Relaxed structures: Ti10Ge7

In Ti10Ge7, one Ti atom in 20 (site 2 of 3) was replaced by V, Mn or Ta. All runs used one cell of 34 atoms, in which the atoms and the lattice relaxed.

Ti10Ge7 (P-31m), relaxed in r2SCAN:
{"group": "P-31m", "cell": {"a": 7.674, "c": 5.307}, "sites": [["Ge", "1a", 0, 0, 0], ["Ge", "6k", 0, 0.3889, 0.7528], ["Ti", "2c", "1/3", "2/3", 0], ["Ti", "2d", "1/3", "2/3", 0.5], ["Ti", "6k", 0, 0.2656, 0.2629]]}

Ti10Ge7 (P-31m), relaxed in PBEsol:
{"group": "P-31m", "cell": {"a": 7.62, "c": 5.259}, "sites": [["Ge", "1a", 0, 0, 0], ["Ge", "6k", 0, 0.3884, 0.7543], ["Ti", "2c", "1/3", "2/3", 0], ["Ti", "2d", "1/3", "2/3", 0.5], ["Ti", "6k", 0, 0.2657, 0.2648]]}

Ti10Ge7 (P-31m), relaxed in HSE06:
{"group": "P-31m", "cell": {"a": 7.648, "c": 5.283}, "sites": [["Ge", "1a", 0, 0, 0], ["Ge", "6k", 0, 0.3896, 0.7534], ["Ti", "2c", "1/3", "2/3", 0], ["Ti", "2d", "1/3", "2/3", 0.5], ["Ti", "6k", 0, 0.2654, 0.2632]]}

Ti10Ge7 (P-31m), relaxed in HSE03:
{"group": "P-31m", "cell": {"a": 7.655, "c": 5.289}, "sites": [["Ge", "1a", 0, 0, 0], ["Ge", "6k", 0, 0.3895, 0.7534], ["Ti", "2c", "1/3", "2/3", 0], ["Ti", "2d", "1/3", "2/3", 0.5], ["Ti", "6k", 0, 0.2653, 0.2635]]}

V substituting for Ti (site 2 of 3) in Ti10Ge7 (P-31m), 1 in 20, relaxed in r2SCAN:
{"group": "P312", "cell": {"a": 7.658, "c": 10.58}, "sites": [["Ge", "2g", 0, 0, 0.2501], ["Ge", "6l", 0.0006, 0.3892, 0.6273], ["Ge", "6l", 0.0014, 0.3904, 0.1243], ["Ti", "1d", "1/3", "2/3", 0.5], ["Ti", "1e", "2/3", "1/3", 0], ["Ti", "1f", "2/3", "1/3", 0.5], ["Ti", "2h", "1/3", "2/3", 0.2454], ["Ti", "2i", "2/3", "1/3", 0.2491], ["Ti", "6l", 0.0003, 0.2662, 0.3815], ["Ti", "6l", 0.0009, 0.2654, 0.8828], ["V", "1c", "1/3", "2/3", 0]]}

V substituting for Ti (site 2 of 3) in Ti10Ge7 (P-31m), 1 in 20, relaxed in PBEsol:
{"group": "P312", "cell": {"a": 7.604, "c": 10.487}, "sites": [["Ge", "2g", 0, 0, 0.2502], ["Ge", "6l", 0.0005, 0.3886, 0.628], ["Ge", "6l", 0.0016, 0.3901, 0.1249], ["Ti", "1d", "1/3", "2/3", 0.5], ["Ti", "1e", "2/3", "1/3", 0], ["Ti", "1f", "2/3", "1/3", 0.5], ["Ti", "2h", "1/3", "2/3", 0.2458], ["Ti", "2i", "2/3", "1/3", 0.2491], ["Ti", "6l", 0.0003, 0.2665, 0.3823], ["Ti", "6l", 0.0007, 0.2654, 0.8835], ["V", "1c", "1/3", "2/3", 0]]}

V substituting for Ti (site 2 of 3) in Ti10Ge7 (P-31m), 1 in 20, relaxed in HSE06:
{"group": "P312", "cell": {"a": 7.631, "c": 10.532}, "sites": [["Ge", "2g", 0, 0, 0.25], ["Ge", "6l", 0.0007, 0.3901, 0.6277], ["Ge", "6l", 0.001, 0.3909, 0.1248], ["Ti", "1d", "1/3", "2/3", 0.5], ["Ti", "1e", "2/3", "1/3", 0], ["Ti", "1f", "2/3", "1/3", 0.5], ["Ti", "2h", "1/3", "2/3", 0.2447], ["Ti", "2i", "2/3", "1/3", 0.2491], ["Ti", "6l", 0.0004, 0.2658, 0.3818], ["Ti", "6l", 0.0011, 0.2651, 0.8831], ["V", "1c", "1/3", "2/3", 0]]}

V substituting for Ti (site 2 of 3) in Ti10Ge7 (P-31m), 1 in 20, relaxed in HSE03:
{"group": "P312", "cell": {"a": 7.638, "c": 10.544}, "sites": [["Ge", "2g", 0, 0, 0.25], ["Ge", "6l", 0.0007, 0.39, 0.6277], ["Ge", "6l", 0.0011, 0.3907, 0.1248], ["Ti", "1d", "1/3", "2/3", 0.5], ["Ti", "1e", "2/3", "1/3", 0], ["Ti", "1f", "2/3", "1/3", 0.5], ["Ti", "2h", "1/3", "2/3", 0.2447], ["Ti", "2i", "2/3", "1/3", 0.2491], ["Ti", "6l", 0.0003, 0.2658, 0.3819], ["Ti", "6l", 0.001, 0.2652, 0.8831], ["V", "1c", "1/3", "2/3", 0]]}

Mn substituting for Ti (site 2 of 3) in Ti10Ge7 (P-31m), 1 in 20, spin-polarized, relaxed in r2SCAN:
{"group": "P312", "cell": {"a": 7.661, "c": 10.612}, "sites": [["Ge", "2g", 0, 0, 0.2495], ["Ge", "6l", 0.0005, 0.3885, 0.6265], ["Ge", "6l", 0.3887, 0.0003, 0.1244], ["Mn", "1c", "1/3", "2/3", 0], ["Ti", "1d", "1/3", "2/3", 0.5], ["Ti", "1e", "2/3", "1/3", 0], ["Ti", "1f", "2/3", "1/3", 0.5], ["Ti", "2h", "1/3", "2/3", 0.248], ["Ti", "2i", "2/3", "1/3", 0.2498], ["Ti", "6l", 0.0001, 0.2658, 0.3809], ["Ti", "6l", 0.0012, 0.2659, 0.8821]]}

Mn substituting for Ti (site 2 of 3) in Ti10Ge7 (P-31m), 1 in 20, spin-polarized, relaxed in PBEsol:
{"group": "P312", "cell": {"a": 7.597, "c": 10.467}, "sites": [["Ge", "2g", 0, 0, 0.2509], ["Ge", "6l", 0.0012, 0.3885, 0.6283], ["Ge", "6l", 0.0022, 0.3904, 0.1228], ["Mn", "1c", "1/3", "2/3", 0], ["Ti", "1d", "1/3", "2/3", 0.5], ["Ti", "1e", "2/3", "1/3", 0], ["Ti", "1f", "2/3", "1/3", 0.5], ["Ti", "2h", "1/3", "2/3", 0.2443], ["Ti", "2i", "2/3", "1/3", 0.2489], ["Ti", "6l", 0.0003, 0.2673, 0.382], ["Ti", "6l", 0.0009, 0.2646, 0.8832]]}

Mn substituting for Ti (site 2 of 3) in Ti10Ge7 (P-31m), 1 in 20, spin-polarized, relaxed in HSE06:
{"group": "P312", "cell": {"a": 7.639, "c": 10.606}, "sites": [["Ge", "2g", 0, 0, 0.2495], ["Ge", "6l", 0.0003, 0.3886, 0.6261], ["Ge", "6l", 0.3889, 0.0015, 0.1262], ["Mn", "1c", "1/3", "2/3", 0], ["Ti", "1d", "1/3", "2/3", 0.5], ["Ti", "1e", "2/3", "1/3", 0], ["Ti", "1f", "2/3", "1/3", 0.5], ["Ti", "2h", "1/3", "2/3", 0.2506], ["Ti", "2i", "2/3", "1/3", 0.2505], ["Ti", "6l", 0.0009, 0.2657, 0.8816], ["Ti", "6l", 0.2654, 0.0002, 0.3813]]}

Mn substituting for Ti (site 2 of 3) in Ti10Ge7 (P-31m), 1 in 20, spin-polarized, relaxed in HSE03:
{"group": "P312", "cell": {"a": 7.647, "c": 10.616}, "sites": [["Ge", "2g", 0, 0, 0.2496], ["Ge", "6l", 0.0003, 0.3885, 0.6261], ["Ge", "6l", 0.389, 0.0016, 0.1261], ["Mn", "1c", "1/3", "2/3", 0], ["Ti", "1d", "1/3", "2/3", 0.5], ["Ti", "1e", "2/3", "1/3", 0], ["Ti", "1f", "2/3", "1/3", 0.5], ["Ti", "2h", "1/3", "2/3", 0.2505], ["Ti", "2i", "2/3", "1/3", 0.2505], ["Ti", "6l", 0.0009, 0.2656, 0.8816], ["Ti", "6l", 0.2654, 0.0002, 0.3813]]}

Ta substituting for Ti (site 2 of 3) in Ti10Ge7 (P-31m), 1 in 20, relaxed in r2SCAN:
{"group": "P312", "cell": {"a": 7.675, "c": 10.629}, "sites": [["Ge", "2g", 0, 0, 0.2491], ["Ge", "6l", 0.3893, 0.0001, 0.6262], ["Ge", "6l", 0.3894, 0.0023, 0.1279], ["Ta", "1c", "1/3", "2/3", 0], ["Ti", "1d", "1/3", "2/3", 0.5], ["Ti", "1e", "2/3", "1/3", 0], ["Ti", "1f", "2/3", "1/3", 0.5], ["Ti", "2h", "1/3", "2/3", 0.2505], ["Ti", "2i", "2/3", "1/3", 0.2501], ["Ti", "6l", 0.0003, 0.2652, 0.3815], ["Ti", "6l", 0.0013, 0.2664, 0.8832]]}

Ta substituting for Ti (site 2 of 3) in Ti10Ge7 (P-31m), 1 in 20, relaxed in PBEsol:
{"group": "P312", "cell": {"a": 7.621, "c": 10.539}, "sites": [["Ge", "2g", 0, 0, 0.2488], ["Ge", "6l", 0.3888, 0.0024, 0.1289], ["Ge", "6l", 0.3889, 0.0001, 0.6269], ["Ta", "1c", "1/3", "2/3", 0], ["Ti", "1d", "1/3", "2/3", 0.5], ["Ti", "1e", "2/3", "1/3", 0], ["Ti", "1f", "2/3", "1/3", 0.5], ["Ti", "2h", "1/3", "2/3", 0.2507], ["Ti", "2i", "2/3", "1/3", 0.2503], ["Ti", "6l", 0.0003, 0.2651, 0.3825], ["Ti", "6l", 0.0014, 0.267, 0.884]]}

Ta substituting for Ti (site 2 of 3) in Ti10Ge7 (P-31m), 1 in 20, relaxed in HSE06:
{"group": "P312", "cell": {"a": 7.65, "c": 10.584}, "sites": [["Ge", "2g", 0, 0, 0.2493], ["Ge", "6l", 0.3901, 0.0022, 0.1284], ["Ge", "6l", 0.3902, 0.0003, 0.6265], ["Ta", "1c", "1/3", "2/3", 0], ["Ti", "1d", "1/3", "2/3", 0.5], ["Ti", "1e", "2/3", "1/3", 0], ["Ti", "1f", "2/3", "1/3", 0.5], ["Ti", "2h", "1/3", "2/3", 0.2512], ["Ti", "2i", "2/3", "1/3", 0.2499], ["Ti", "6l", 0.0004, 0.2649, 0.3818], ["Ti", "6l", 0.0011, 0.2656, 0.8835]]}

Ta substituting for Ti (site 2 of 3) in Ti10Ge7 (P-31m), 1 in 20, relaxed in HSE03:
{"group": "P312", "cell": {"a": 7.657, "c": 10.596}, "sites": [["Ge", "2g", 0, 0, 0.2493], ["Ge", "6l", 0.3899, 0.0022, 0.1284], ["Ge", "6l", 0.39, 0.0003, 0.6264], ["Ta", "1c", "1/3", "2/3", 0], ["Ti", "1d", "1/3", "2/3", 0.5], ["Ti", "1e", "2/3", "1/3", 0], ["Ti", "1f", "2/3", "1/3", 0.5], ["Ti", "2h", "1/3", "2/3", 0.2511], ["Ti", "2i", "2/3", "1/3", 0.25], ["Ti", "6l", 0.0004, 0.2649, 0.3819], ["Ti", "6l", 0.0011, 0.2658, 0.8835]]}
